Relaxed structures: Mo(110) on BeAl2O4(100) (olivine structure)

The metal film is strained to fit the substrate, and the learned potential PET-MAD placed it. DFT then relaxed the substrate's upper half and the film's two nearest planes, with the rest of the film rigid.

The substrate's slab alone (24 Al, 12 Be and 48 O atoms), relaxed in r2SCAN+rVV10:
84
Lattice="0 4.4155 0 -16.3919 0 0 0 0 27.9494" pbc="T T F"
O -13.579 3.331 5.5
O -11.011 3.33 5.5
O -8.115 3.331 5.5
O -5.548 3.33 5.5
O -2.651 3.331 5.5
O -0.084 3.33 5.5
Al -15.027 4.145 5.519
Al -9.563 4.145 5.519
Al -4.099 4.145 5.519
Be -12.295 4.084 6.069
Be -6.831 4.084 6.069
Be -1.367 4.084 6.069
O -12.295 1.17 6.333
O -6.831 1.17 6.333
O -1.367 1.17 6.333
O -15.027 1.15 6.449
O -9.563 1.15 6.449
O -4.099 1.15 6.449
Al -13.592 2.179 7.04
Al -10.998 2.179 7.04
Al -8.128 2.179 7.04
Al -5.534 2.179 7.04
Al -2.664 2.179 7.04
Al -0.07 2.179 7.04
O -12.295 3.322 7.7
O -6.831 3.322 7.7
O -1.367 3.322 7.7
O -15.027 3.178 7.851
O -9.563 3.178 7.851
O -4.099 3.178 7.851
Be -15.027 0.302 8.078
Be -9.563 0.302 8.078
Be -4.099 0.302 8.078
O -16.296 1.089 8.639
O -13.757 1.089 8.639
O -10.833 1.089 8.639
O -8.293 1.089 8.639
O -5.369 1.089 8.639
O -2.829 1.089 8.639
Al -12.294 0.024 9.202
Al -6.83 0.024 9.202
Al -1.366 0.024 9.202
Al -15.026 2.226 9.655
Al -9.563 2.226 9.655
Al -4.099 2.226 9.655
O -13.565 3.295 10.2
O -11.025 3.295 10.2
O -8.101 3.295 10.2
O -5.561 3.295 10.2
O -2.637 3.295 10.2
O -0.097 3.295 10.2
Be -12.295 2.507 10.757
Be -6.831 2.507 10.757
Be -1.367 2.507 10.757
O -12.295 0.968 10.988
O -6.831 0.968 10.988
O -1.367 0.968 10.988
O -15.027 1.109 11.142
O -9.563 1.109 11.142
O -4.099 1.109 11.142
Al -16.325 4.383 11.8
Al -13.729 4.383 11.8
Al -10.861 4.383 11.8
Al -8.265 4.383 11.8
Al -5.397 4.383 11.8
Al -2.801 4.383 11.8
O -12.295 3.355 12.393
O -6.831 3.355 12.393
O -1.367 3.355 12.393
O -15.027 3.373 12.506
O -9.563 3.373 12.506
O -4.099 3.373 12.506
Be -15.027 1.873 12.776
Be -9.563 1.873 12.776
Be -4.099 1.873 12.776
O -16.311 1.119 13.341
O -13.743 1.119 13.341
O -10.847 1.119 13.341
O -8.279 1.119 13.341
O -5.383 1.119 13.341
O -2.815 1.119 13.341
Al -12.295 1.933 13.319
Al -6.831 1.933 13.319
Al -1.367 1.933 13.319

The strained film alone (40 Mo atoms), relaxed in r2SCAN+rVV10:
40
Lattice="0 4.4155 0 -16.3919 0 0 0 0 27.9494" pbc="T T F"
Mo -15.32 0.186 15.666
Mo -12.041 0.186 15.666
Mo -8.763 0.186 15.666
Mo -5.484 0.186 15.666
Mo -2.206 0.186 15.666
Mo -13.68 2.394 15.666
Mo -10.402 2.394 15.666
Mo -7.124 2.394 15.666
Mo -3.845 2.394 15.666
Mo -0.567 2.394 15.666
Mo -13.687 0.191 17.77
Mo -10.408 0.191 17.77
Mo -7.13 0.191 17.77
Mo -3.852 0.191 17.77
Mo -0.573 0.191 17.77
Mo -15.326 2.399 17.77
Mo -12.048 2.399 17.77
Mo -8.769 2.399 17.77
Mo -5.491 2.399 17.77
Mo -2.212 2.399 17.77
Mo -15.328 0.193 19.987
Mo -12.049 0.193 19.987
Mo -8.771 0.193 19.987
Mo -5.492 0.193 19.987
Mo -2.214 0.193 19.987
Mo -13.688 2.4 19.987
Mo -10.41 2.4 19.987
Mo -7.132 2.4 19.987
Mo -3.853 2.4 19.987
Mo -0.575 2.4 19.987
Mo -13.688 0.193 22.21
Mo -10.41 0.193 22.21
Mo -7.132 0.193 22.21
Mo -3.853 0.193 22.21
Mo -0.575 0.193 22.21
Mo -15.328 2.4 22.21
Mo -12.049 2.4 22.21
Mo -8.771 2.4 22.21
Mo -5.492 2.4 22.21
Mo -2.214 2.4 22.21
